Relaxed structures: P63/mmc LaSeF(0001) on F-43m BeSe(111)A

6 cells of LaSeF(0001) on 8 of BeSe(111)A, with [01-10] along [10-1]; the film is strained by +0.1% and +0.1% in the plane and −0.1% along its normal. The learned potential PET-MAD placed the film on the substrate, for up to three pairs of terminations. DFT then relaxed up to 6 Å on each side of the interface, with the rest of the substrate held and the rest of the film rigid, and the same atoms of each slab alone.

The interface (64 Be, 30 F, 30 La and 94 Se atoms), relaxed in r2SCAN+rVV10:
218
Lattice="7.291 0 0 0 12.6283 0 0 0 57.6" pbc="T T F"
Se 1.846 1.063 6.865
Se 5.451 1.058 6.86
Se 3.643 4.186 6.859
Se 1.805 7.372 6.86
Se 5.492 7.377 6.865
Se 7.289 10.5 6.859
Be 3.651 2.104 7.727
Be 0.005 8.419 7.727
Be 0.001 1.642 7.787
Be 2.219 5.487 7.785
Be 5.066 5.489 7.787
Be 3.646 7.956 7.787
Be 1.421 11.804 7.787
Be 5.864 11.801 7.785
Se 0.002 2.123 9.936
Se 1.807 5.252 9.933
Se 5.487 5.253 9.937
Se 3.648 8.438 9.936
Se 1.841 11.567 9.937
Se 5.452 11.566 9.933
Se 3.647 2.105 9.961
Se 0.001 8.419 9.961
Be 0 0 10.689
Be 3.647 0.022 10.684
Be 1.843 3.148 10.684
Be 5.451 3.147 10.684
Be 0.002 6.337 10.684
Be 3.646 6.314 10.689
Be 1.806 9.461 10.684
Be 5.488 9.462 10.684
Se 0 0 12.911
Se 3.646 0 12.911
Se 1.823 3.157 12.911
Se 5.468 3.157 12.911
Se 0 6.314 12.911
Se 3.646 6.314 12.911
Se 1.823 9.471 12.911
Se 5.468 9.471 12.911
Be 1.823 1.052 13.655
Be 5.468 1.052 13.655
Be 0 4.209 13.655
Be 3.646 4.209 13.655
Be 1.823 7.367 13.655
Be 5.468 7.367 13.655
Be 0 10.524 13.655
Be 3.646 10.524 13.655
Se 1.823 1.052 15.888
Se 5.468 1.052 15.888
Se 0 4.209 15.888
Se 3.646 4.209 15.888
Se 1.823 7.367 15.888
Se 5.468 7.367 15.888
Se 0 10.524 15.888
Se 3.646 10.524 15.888
Be 0 2.105 16.632
Be 3.646 2.105 16.632
Be 1.823 5.262 16.632
Be 5.468 5.262 16.632
Be 0 8.419 16.632
Be 3.646 8.419 16.632
Be 1.823 11.576 16.632
Be 5.468 11.576 16.632
Se 0 2.105 18.864
Se 3.646 2.105 18.864
Se 1.823 5.262 18.864
Se 5.468 5.262 18.864
Se 0 8.419 18.864
Se 3.646 8.419 18.864
Se 1.823 11.576 18.864
Se 5.468 11.576 18.864
Be 0 0 19.608
Be 3.646 0 19.608
Be 1.823 3.157 19.608
Be 5.468 3.157 19.608
Be 0 6.314 19.608
Be 3.646 6.314 19.608
Be 1.823 9.471 19.608
Be 5.468 9.471 19.608
Se 0 0 21.841
Se 3.646 0 21.841
Se 1.823 3.157 21.841
Se 5.468 3.157 21.841
Se 0 6.314 21.841
Se 3.646 6.314 21.841
Se 1.823 9.471 21.841
Se 5.468 9.471 21.841
Be 1.823 1.052 22.585
Be 5.468 1.052 22.585
Be 0 4.209 22.585
Be 3.646 4.209 22.585
Be 1.823 7.367 22.585
Be 5.468 7.367 22.585
Be 0 10.524 22.585
Be 3.646 10.524 22.585
Se 1.809 1.046 24.793
Se 5.426 1.062 24.804
Se 0.001 4.195 24.797
Se 3.641 4.256 24.773
Se 1.789 7.398 24.827
Se 5.512 7.397 24.83
Se 3.659 10.521 24.812
Se 0.011 10.552 24.88
Be 7.269 2.068 25.525
Be 3.591 2.16 25.503
Be 1.811 5.283 25.51
Be 5.482 5.28 25.495
Be 3.649 8.408 25.507
Be 1.872 11.59 25.608
Be 5.452 11.601 25.606
Be 0.01 8.49 25.685
Se 7.228 2.003 27.743
Se 3.491 2.301 27.694
Se 1.79 5.316 27.73
Se 5.493 5.282 27.727
Se 3.672 8.326 27.69
Se 5.425 11.65 27.83
Se 1.959 11.66 27.834
Be 0.002 6.43 28.149
Be 5.434 3.135 28.167
Se 0.024 8.582 28.222
Be 3.711 0.308 28.643
Be 1.483 3.304 28.646
Be 3.65 6.257 28.576
Be 0.041 12.484 28.619
Be 2.247 9.644 28.716
Be 5.194 9.6 28.674
Se 3.798 9.851 30.504
Se 3.947 1.271 30.648
Se 0.439 3.678 30.582
Se 3.804 5.772 30.665
Se 0.217 12.013 30.723
F 6.343 9.654 32.321
La 5.177 3.579 32.424
F 6.414 5.893 32.355
F 2.373 7.84 32.442
La 1.504 1.481 32.543
F 6.349 1.532 32.636
F 2.792 3.552 32.626
La 4.912 7.776 32.63
La 5.117 12.003 32.588
La 1.493 5.596 32.688
La 1.416 10.002 32.673
F 2.678 11.971 32.708
Se 0.219 3.617 34.636
Se 3.911 5.7 34.625
Se 3.878 9.861 34.637
Se 3.903 1.486 34.671
Se 0.197 7.81 34.666
Se 0.202 11.98 34.659
F 1.445 1.481 36.7
La 6.306 1.481 36.7
La 2.66 3.586 36.7
F 5.091 3.586 36.7
F 1.445 5.691 36.7
La 6.306 5.691 36.7
La 2.66 7.796 36.7
F 5.091 7.796 36.7
F 1.445 9.9 36.7
La 6.306 9.9 36.7
La 2.66 12.005 36.7
F 5.091 12.005 36.7
Se 3.875 1.481 38.747
Se 0.23 3.586 38.747
Se 3.875 5.691 38.747
Se 0.23 7.796 38.747
Se 3.875 9.9 38.747
Se 0.23 12.005 38.747
La 1.445 1.481 40.794
F 6.306 1.481 40.794
F 2.66 3.586 40.794
La 5.091 3.586 40.794
La 1.445 5.691 40.794
F 6.306 5.691 40.794
F 2.66 7.796 40.794
La 5.091 7.796 40.794
La 1.445 9.9 40.794
F 6.306 9.9 40.794
F 2.66 12.005 40.794
La 5.091 12.005 40.794
Se 3.875 1.481 42.841
Se 0.23 3.586 42.841
Se 3.875 5.691 42.841
Se 0.23 7.796 42.841
Se 3.875 9.9 42.841
Se 0.23 12.005 42.841
F 1.445 1.481 44.888
La 6.306 1.481 44.888
La 2.66 3.586 44.888
F 5.091 3.586 44.888
F 1.445 5.691 44.888
La 6.306 5.691 44.888
La 2.66 7.796 44.888
F 5.091 7.796 44.888
F 1.445 9.9 44.888
La 6.306 9.9 44.888
La 2.66 12.005 44.888
F 5.091 12.005 44.888
Se 0.308 3.585 46.914
Se 0.308 7.795 46.914
Se 0.308 12.004 46.914
Se 3.794 1.481 46.956
Se 3.794 5.691 46.956
Se 3.794 9.9 46.956
La 5.205 3.583 48.782
La 5.205 7.792 48.782
La 5.205 12.002 48.782
F 6.193 1.477 48.896
F 6.193 5.686 48.896
F 6.193 9.896 48.896
La 1.335 1.473 49.236
La 1.335 5.683 49.236
La 1.335 9.892 49.236
F 2.974 3.585 49.534
F 2.974 7.794 49.534
F 2.974 12.004 49.534
Se 0.075 3.58 50.815
Se 0.075 7.79 50.815
Se 0.075 11.999 50.815

The strained slab of P63/mmc LaSeF(0001) alone (30 F, 30 La and 30 Se atoms), relaxed in r2SCAN+rVV10:
90
Lattice="7.291 0 0 0 12.6283 0 0 0 33.6" pbc="T T F"
Se 3.98 1.508 6.714
Se 0.369 3.809 6.767
Se 3.787 9.885 6.87
F 6.571 9.915 8.228
F 6.118 6.04 8.26
F 6.615 1.232 8.387
La 5.311 3.416 8.444
F 2.48 7.623 8.372
La 1.677 1.782 8.498
F 2.945 3.951 8.509
F 2.424 12.115 8.55
La 4.958 12.065 8.518
La 1.295 5.641 8.804
La 4.961 8.007 8.758
La 1.554 9.96 8.807
Se 3.933 1.551 10.678
Se 0.225 3.626 10.708
Se 3.877 5.827 10.732
Se 0.183 7.868 10.687
Se 3.886 9.982 10.737
Se 0.193 12.002 10.742
F 1.444 1.549 12.771
La 6.304 1.549 12.771
La 2.659 3.653 12.771
F 5.089 3.653 12.771
F 1.444 5.758 12.771
La 6.304 5.758 12.771
La 2.659 7.863 12.771
F 5.089 7.863 12.771
F 1.444 9.967 12.771
La 6.304 9.967 12.771
La 2.659 12.072 12.771
F 5.089 12.072 12.771
Se 3.874 1.549 14.818
Se 0.229 3.653 14.818
Se 3.874 5.758 14.818
Se 0.229 7.863 14.818
Se 3.874 9.967 14.818
Se 0.229 12.072 14.818
La 1.444 1.549 16.864
F 6.304 1.549 16.864
F 2.659 3.653 16.864
La 5.089 3.653 16.864
La 1.444 5.758 16.864
F 6.304 5.758 16.864
F 2.659 7.863 16.864
La 5.089 7.863 16.864
La 1.444 9.967 16.864
F 6.304 9.967 16.864
F 2.659 12.072 16.864
La 5.089 12.072 16.864
Se 3.874 1.549 18.911
Se 0.229 3.653 18.911
Se 3.874 5.758 18.911
Se 0.229 7.863 18.911
Se 3.874 9.967 18.911
Se 0.229 12.072 18.911
F 1.444 1.549 20.958
La 6.304 1.549 20.958
La 2.659 3.653 20.958
F 5.089 3.653 20.958
F 1.444 5.758 20.958
La 6.304 5.758 20.958
La 2.659 7.863 20.958
F 5.089 7.863 20.958
F 1.444 9.967 20.958
La 6.304 9.967 20.958
La 2.659 12.072 20.958
F 5.089 12.072 20.958
Se 3.793 1.548 23.027
Se 0.306 3.652 22.985
Se 3.793 5.758 23.027
Se 0.306 7.862 22.985
Se 3.793 9.967 23.027
Se 0.306 12.071 22.985
La 5.204 3.65 24.853
La 5.204 7.859 24.853
La 5.204 12.069 24.853
F 6.192 1.544 24.967
F 6.192 5.754 24.967
F 6.192 9.963 24.967
La 1.334 1.54 25.307
La 1.334 5.75 25.307
La 1.334 9.959 25.307
F 2.973 3.652 25.605
F 2.973 7.861 25.605
F 2.973 12.071 25.605
Se 0.073 3.647 26.886
Se 0.073 7.857 26.886
Se 0.073 12.066 26.886

The interface (64 Be, 30 F, 30 La and 94 Se atoms), relaxed in r2SCAN+rVV10:
218
Lattice="7.291 0 0 0 12.6283 0 0 0 60.48" pbc="T T F"
Be 1.828 3.153 7.921
Be 5.473 9.467 7.921
Se 5.47 1.049 7.985
Se 1.827 1.054 8.019
Se 0.009 4.203 8.019
Se 3.643 4.205 8.02
Se 1.825 7.363 7.985
Se 5.473 7.368 8.019
Se 3.655 10.517 8.019
Se 7.289 10.519 8.02
Be 3.772 2.031 8.889
Be 7.172 2.031 8.886
Be 1.823 5.4 8.889
Be 0.126 8.345 8.889
Be 3.527 8.345 8.886
Be 5.469 11.714 8.889
Be 5.473 5.257 8.96
Be 1.827 11.571 8.96
Se 0 2.102 11.115
Se 3.65 2.103 11.118
Se 1.825 5.264 11.118
Se 5.47 5.261 11.135
Se 0.004 8.418 11.118
Se 3.646 8.416 11.115
Se 1.825 11.575 11.135
Se 5.471 11.578 11.118
Be 3.667 0.012 11.86
Be 7.273 0.012 11.86
Be 5.471 3.134 11.86
Be 1.823 3.156 11.853
Be 0.022 6.326 11.86
Be 3.628 6.326 11.86
Be 1.825 9.448 11.86
Be 5.468 9.471 11.853
Se 0 0 14.084
Se 3.646 0 14.084
Se 1.823 3.157 14.084
Se 5.468 3.157 14.084
Se 0 6.314 14.084
Se 3.646 6.314 14.084
Se 1.823 9.471 14.084
Se 5.468 9.471 14.084
Be 1.823 1.052 14.828
Be 5.468 1.052 14.828
Be 0 4.209 14.828
Be 3.646 4.209 14.828
Be 1.823 7.367 14.828
Be 5.468 7.367 14.828
Be 0 10.524 14.828
Be 3.646 10.524 14.828
Se 1.823 1.052 17.06
Se 5.468 1.052 17.06
Se 0 4.209 17.06
Se 3.646 4.209 17.06
Se 1.823 7.367 17.06
Se 5.468 7.367 17.06
Se 0 10.524 17.06
Se 3.646 10.524 17.06
Be 0 2.105 17.804
Be 3.646 2.105 17.804
Be 1.823 5.262 17.804
Be 5.468 5.262 17.804
Be 0 8.419 17.804
Be 3.646 8.419 17.804
Be 1.823 11.576 17.804
Be 5.468 11.576 17.804
Se 0 2.105 20.037
Se 3.646 2.105 20.037
Se 1.823 5.262 20.037
Se 5.468 5.262 20.037
Se 0 8.419 20.037
Se 3.646 8.419 20.037
Se 1.823 11.576 20.037
Se 5.468 11.576 20.037
Be 0 0 20.781
Be 3.646 0 20.781
Be 1.823 3.157 20.781
Be 5.468 3.157 20.781
Be 0 6.314 20.781
Be 3.646 6.314 20.781
Be 1.823 9.471 20.781
Be 5.468 9.471 20.781
Se 0 0 23.013
Se 3.646 0 23.013
Se 1.823 3.157 23.013
Se 5.468 3.157 23.013
Se 0 6.314 23.013
Se 3.646 6.314 23.013
Se 1.823 9.471 23.013
Se 5.468 9.471 23.013
Be 1.823 1.052 23.757
Be 5.468 1.052 23.757
Be 0 4.209 23.757
Be 3.646 4.209 23.757
Be 1.823 7.367 23.757
Be 5.468 7.367 23.757
Be 0 10.524 23.757
Be 3.646 10.524 23.757
Se 1.831 7.398 25.948
Se 1.828 1.02 26.016
Se 5.503 1.064 26.015
Se 3.624 4.223 25.973
Se 7.274 4.206 26.003
Se 5.473 7.345 25.96
Se 3.658 10.526 25.988
Se 7.274 10.542 25.986
Be 7.287 8.436 26.639
Be 3.649 2.105 26.654
Be 1.8 5.309 26.669
Be 5.432 5.261 26.748
Be 3.671 8.42 26.689
Be 1.828 11.51 26.821
Be 5.455 11.597 26.813
Be 0.056 2.105 26.857
Se 3.674 2.179 28.892
Se 1.792 5.461 28.869
Se 3.735 8.315 28.914
Se 7.229 8.416 28.886
Be 5.41 9.586 29.029
Se 1.715 11.451 29.023
Se 0.134 2.067 29.111
Be 5.644 3.152 29.12
Se 5.327 5.254 29.067
Be 7.164 6.276 29.124
Se 5.507 11.674 29.083
Be 3.522 12.6 29.426
Be 1.867 9.303 29.546
Be 1.796 3.425 29.623
F 3.348 0.183 30.981
F 1.979 8.864 31.042
F 2.25 3.746 31.074
La 3.265 6.369 31.545
La 3.457 10.583 31.924
La 3.551 2.15 32.342
Se 4.862 4.509 33.266
Se 4.765 8.368 33.254
Se 1.219 6.333 33.484
Se 1.106 2.075 33.637
Se 1.234 10.65 33.622
Se 4.955 12.547 33.589
F 3.729 2.221 35.226
La 2.382 4.301 35.532
F 7.234 4.265 35.526
F 3.675 6.364 35.544
La 6.078 6.364 35.482
La 2.406 8.446 35.502
F 7.249 8.442 35.475
F 3.704 10.5 35.55
La 2.422 0.006 35.612
La 6.132 2.123 35.62
La 6.112 10.548 35.582
F 7.277 0.022 35.67
Se 4.865 0.035 37.601
Se 1.219 2.139 37.601
Se 4.865 4.244 37.601
Se 1.219 6.349 37.601
Se 4.865 8.454 37.601
Se 1.219 10.558 37.601
La 0.004 0.035 39.648
F 2.434 0.035 39.648
La 3.65 2.139 39.648
F 6.08 2.139 39.648
La 0.004 4.244 39.648
F 2.434 4.244 39.648
La 3.65 6.349 39.648
F 6.08 6.349 39.648
La 0.004 8.454 39.648
F 2.434 8.454 39.648
La 3.65 10.558 39.648
F 6.08 10.558 39.648
Se 4.865 0.035 41.695
Se 1.219 2.139 41.695
Se 4.865 4.244 41.695
Se 1.219 6.349 41.695
Se 4.865 8.454 41.695
Se 1.219 10.558 41.695
F 0.004 0.035 43.742
La 2.434 0.035 43.742
F 3.65 2.139 43.742
La 6.08 2.139 43.742
F 0.004 4.244 43.742
La 2.434 4.244 43.742
F 3.65 6.349 43.742
La 6.08 6.349 43.742
F 0.004 8.454 43.742
La 2.434 8.454 43.742
F 3.65 10.558 43.742
La 6.08 10.558 43.742
Se 4.865 0.035 45.789
Se 1.219 2.139 45.789
Se 4.865 4.244 45.789
Se 1.219 6.349 45.789
Se 4.865 8.454 45.789
Se 1.219 10.558 45.789
F 2.404 0.036 47.816
La 3.659 2.14 47.835
F 2.404 4.246 47.816
La 3.659 6.349 47.835
F 2.404 8.455 47.816
La 3.659 10.559 47.835
La 7.285 0.035 47.857
F 6.102 2.139 47.855
La 7.285 4.244 47.857
F 6.102 6.349 47.855
La 7.285 8.454 47.857
F 6.102 10.558 47.855
Se 4.863 0.033 49.854
Se 1.259 2.142 49.92
Se 4.863 4.242 49.854
Se 1.259 6.352 49.92
Se 4.863 8.452 49.854
Se 1.259 10.561 49.92
La 2.68 0.035 51.519
La 2.68 4.245 51.519
La 2.68 8.454 51.519
F 2.995 2.139 52.624
F 2.995 6.348 52.624
F 2.995 10.558 52.624

The strained slab of P63/mmc LaSeF(0001) alone (30 F, 30 La and 30 Se atoms), relaxed in r2SCAN+rVV10:
90
Lattice="7.291 0 0 0 12.6283 0 0 0 35.84" pbc="T T F"
F 3.16 0.051 6.96
F 3.16 4.26 6.96
F 3.16 8.47 6.96
La 3.438 2.156 8.091
La 3.438 6.365 8.091
La 3.438 10.575 8.091
Se 4.849 0.051 9.688
Se 4.849 4.26 9.688
Se 4.849 8.47 9.688
Se 1.229 2.155 9.75
Se 1.229 6.364 9.75
Se 1.229 10.574 9.75
La 2.434 0.051 11.789
F 7.285 0.051 11.764
F 3.693 2.156 11.773
La 6.105 2.155 11.781
La 2.434 4.26 11.789
F 7.285 4.26 11.764
F 3.693 6.365 11.773
La 6.105 6.365 11.781
La 2.434 8.47 11.789
F 7.285 8.47 11.764
F 3.693 10.575 11.773
La 6.105 10.574 11.781
Se 4.881 0.052 13.827
Se 1.235 2.157 13.827
Se 4.881 4.261 13.827
Se 1.235 6.366 13.827
Se 4.881 8.471 13.827
Se 1.235 10.576 13.827
La 0.02 0.052 15.874
F 2.45 0.052 15.874
La 3.665 2.157 15.874
F 6.096 2.157 15.874
La 0.02 4.261 15.874
F 2.45 4.261 15.874
La 3.665 6.366 15.874
F 6.096 6.366 15.874
La 0.02 8.471 15.874
F 2.45 8.471 15.874
La 3.665 10.576 15.874
F 6.096 10.576 15.874
Se 4.881 0.052 17.921
Se 1.235 2.157 17.921
Se 4.881 4.261 17.921
Se 1.235 6.366 17.921
Se 4.881 8.471 17.921
Se 1.235 10.576 17.921
F 0.02 0.052 19.968
La 2.45 0.052 19.968
F 3.665 2.157 19.968
La 6.096 2.157 19.968
F 0.02 4.261 19.968
La 2.45 4.261 19.968
F 3.665 6.366 19.968
La 6.096 6.366 19.968
F 0.02 8.471 19.968
La 2.45 8.471 19.968
F 3.665 10.576 19.968
La 6.096 10.576 19.968
Se 4.881 0.052 22.014
Se 1.235 2.157 22.014
Se 4.881 4.261 22.014
Se 1.235 6.366 22.014
Se 4.881 8.471 22.014
Se 1.235 10.576 22.014
F 2.42 0.054 24.042
F 2.42 4.263 24.042
F 2.42 8.473 24.042
La 0.01 0.052 24.082
La 3.675 2.157 24.06
F 6.118 2.157 24.08
La 0.01 4.262 24.082
La 3.675 6.367 24.06
F 6.118 6.366 24.08
La 0.01 8.471 24.082
La 3.675 10.576 24.06
F 6.118 10.576 24.08
Se 4.879 0.05 26.079
Se 1.275 2.16 26.145
Se 4.879 4.26 26.079
Se 1.275 6.369 26.145
Se 4.879 8.469 26.079
Se 1.275 10.579 26.145
La 2.696 0.052 27.745
La 2.696 4.262 27.745
La 2.696 8.471 27.745
F 3.011 2.156 28.849
F 3.011 6.366 28.849
F 3.011 10.575 28.849

The interface (64 Be, 30 F, 30 La and 94 Se atoms), relaxed in r2SCAN+rVV10:
218
Lattice="7.291 0 0 0 12.6283 0 0 0 60.48" pbc="T T F"
Se 1.846 1.063 7.302
Se 5.451 1.058 7.296
Se 3.643 4.186 7.296
Se 1.805 7.372 7.296
Se 5.492 7.377 7.302
Se 7.289 10.5 7.296
Be 0.001 1.642 8.223
Be 3.651 2.104 8.164
Be 2.219 5.487 8.221
Be 5.066 5.489 8.223
Be 3.646 7.956 8.223
Be 0.005 8.419 8.164
Be 1.421 11.804 8.223
Be 5.864 11.801 8.221
Se 0.002 2.123 10.373
Se 3.647 2.105 10.398
Se 1.807 5.252 10.37
Se 5.487 5.253 10.374
Se 0.001 8.419 10.398
Se 3.648 8.438 10.373
Se 1.841 11.567 10.374
Se 5.452 11.566 10.37
Be 0 0 11.126
Be 3.647 0.022 11.121
Be 1.843 3.148 11.121
Be 5.451 3.147 11.12
Be 0.002 6.337 11.121
Be 3.646 6.314 11.126
Be 1.806 9.461 11.12
Be 5.488 9.462 11.121
Se 0 0 13.348
Se 3.646 0 13.348
Se 1.823 3.157 13.348
Se 5.468 3.157 13.348
Se 0 6.314 13.348
Se 3.646 6.314 13.348
Se 1.823 9.471 13.348
Se 5.468 9.471 13.348
Be 1.823 1.052 14.092
Be 5.468 1.052 14.092
Be 0 4.209 14.092
Be 3.646 4.209 14.092
Be 1.823 7.367 14.092
Be 5.468 7.367 14.092
Be 0 10.524 14.092
Be 3.646 10.524 14.092
Se 1.823 1.052 16.324
Se 5.468 1.052 16.324
Se 0 4.209 16.324
Se 3.646 4.209 16.324
Se 1.823 7.367 16.324
Se 5.468 7.367 16.324
Se 0 10.524 16.324
Se 3.646 10.524 16.324
Be 0 2.105 17.069
Be 3.646 2.105 17.069
Be 1.823 5.262 17.069
Be 5.468 5.262 17.069
Be 0 8.419 17.069
Be 3.646 8.419 17.069
Be 1.823 11.576 17.069
Be 5.468 11.576 17.069
Se 0 2.105 19.301
Se 3.646 2.105 19.301
Se 1.823 5.262 19.301
Se 5.468 5.262 19.301
Se 0 8.419 19.301
Se 3.646 8.419 19.301
Se 1.823 11.576 19.301
Se 5.468 11.576 19.301
Be 0 0 20.045
Be 3.646 0 20.045
Be 1.823 3.157 20.045
Be 5.468 3.157 20.045
Be 0 6.314 20.045
Be 3.646 6.314 20.045
Be 1.823 9.471 20.045
Be 5.468 9.471 20.045
Se 0 0 22.277
Se 3.646 0 22.277
Se 1.823 3.157 22.277
Se 5.468 3.157 22.277
Se 0 6.314 22.277
Se 3.646 6.314 22.277
Se 1.823 9.471 22.277
Se 5.468 9.471 22.277
Be 1.823 1.052 23.022
Be 5.468 1.052 23.022
Be 0 4.209 23.022
Be 3.646 4.209 23.022
Be 1.823 7.367 23.022
Be 5.468 7.367 23.022
Be 0 10.524 23.022
Be 3.646 10.524 23.022
Se 5.461 1.116 25.229
Se 3.594 4.229 25.249
Se 5.467 7.384 25.237
Se 3.601 10.517 25.211
Se 7.277 10.512 25.243
Se 1.805 1.032 25.296
Se 0.055 4.198 25.271
Se 1.827 7.391 25.297
Be 5.482 5.248 25.824
Be 5.426 11.605 25.797
Be 3.612 2.138 25.98
Be 1.793 11.539 26.035
Be 0.008 2.099 26.086
Be 3.661 8.446 26.062
Be 7.279 8.407 26.052
Be 1.813 5.34 26.166
Se 5.354 11.667 27.93
Se 5.441 5.174 27.973
Se 3.557 2.151 28.3
Se 3.788 8.491 28.28
Se 7.249 8.45 28.309
Se 1.75 11.471 28.333
Se 0.009 2.016 28.417
Be 3.541 0.005 28.472
Be 5.481 3.108 28.494
Se 1.789 5.453 28.46
Be 3.868 6.359 29.015
Be 1.734 3.365 29.112
Be 1.9 9.241 29.125
Be 5.687 9.83 29.115
Be 7.075 12.312 29.147
Be 6.57 6.541 29.223
F 1.832 3.386 30.609
F 1.979 9.051 30.655
Se 6.411 11.082 30.831
Se 5.119 6.489 30.871
F 2.012 0.452 31.236
La 1.926 10.989 32.301
La 2.471 6.789 32.361
La 2.29 2.312 32.675
Se 3.599 4.628 33.95
Se 3.519 8.889 33.917
Se 0.134 6.679 34.007
Se 3.606 0.195 34.069
Se 7.214 2.426 34.108
Se 7.274 10.898 34.272
F 2.469 2.471 35.985
La 1.193 4.592 36.08
F 6.036 4.578 36.066
F 2.503 6.676 36.113
La 4.89 6.67 36.1
F 6.016 8.739 36.061
La 1.196 8.77 36.108
La 1.185 0.328 36.183
F 6.02 0.364 36.159
La 4.878 2.448 36.155
F 2.461 10.854 36.196
La 4.859 10.87 36.152
Se 3.639 0.351 38.174
Se 7.284 2.455 38.174
Se 3.639 4.56 38.174
Se 7.284 6.665 38.174
Se 3.639 8.77 38.174
Se 7.284 10.874 38.174
F 1.208 0.351 40.221
La 6.069 0.351 40.221
La 2.423 2.455 40.221
F 4.854 2.455 40.221
F 1.208 4.56 40.221
La 6.069 4.56 40.221
La 2.423 6.665 40.221
F 4.854 6.665 40.221
F 1.208 8.77 40.221
La 6.069 8.77 40.221
La 2.423 10.874 40.221
F 4.854 10.874 40.221
Se 3.639 0.351 42.268
Se 7.284 2.455 42.268
Se 3.639 4.56 42.268
Se 7.284 6.665 42.268
Se 3.639 8.77 42.268
Se 7.284 10.874 42.268
La 1.208 0.351 44.315
F 6.069 0.351 44.315
F 2.423 2.455 44.315
La 4.854 2.455 44.315
La 1.208 4.56 44.315
F 6.069 4.56 44.315
F 2.423 6.665 44.315
La 4.854 6.665 44.315
La 1.208 8.77 44.315
F 6.069 8.77 44.315
F 2.423 10.874 44.315
La 4.854 10.874 44.315
Se 3.639 0.351 46.362
Se 7.284 2.455 46.362
Se 3.639 4.56 46.362
Se 7.284 6.665 46.362
Se 3.639 8.77 46.362
Se 7.284 10.874 46.362
F 1.178 0.352 48.39
La 6.059 0.351 48.43
La 2.433 2.456 48.408
F 4.876 2.455 48.428
F 1.178 4.562 48.39
La 6.059 4.561 48.43
La 2.433 6.665 48.408
F 4.876 6.665 48.428
F 1.178 8.771 48.39
La 6.059 8.77 48.43
La 2.433 10.875 48.408
F 4.876 10.874 48.428
Se 3.637 0.349 50.427
Se 3.637 4.559 50.427
Se 3.637 8.768 50.427
Se 0.033 2.458 50.493
Se 0.033 6.668 50.493
Se 0.033 10.877 50.493
La 1.453 0.351 52.093
La 1.453 4.561 52.093
La 1.453 8.77 52.093
F 1.769 2.455 53.197
F 1.769 6.665 53.197
F 1.769 10.874 53.197
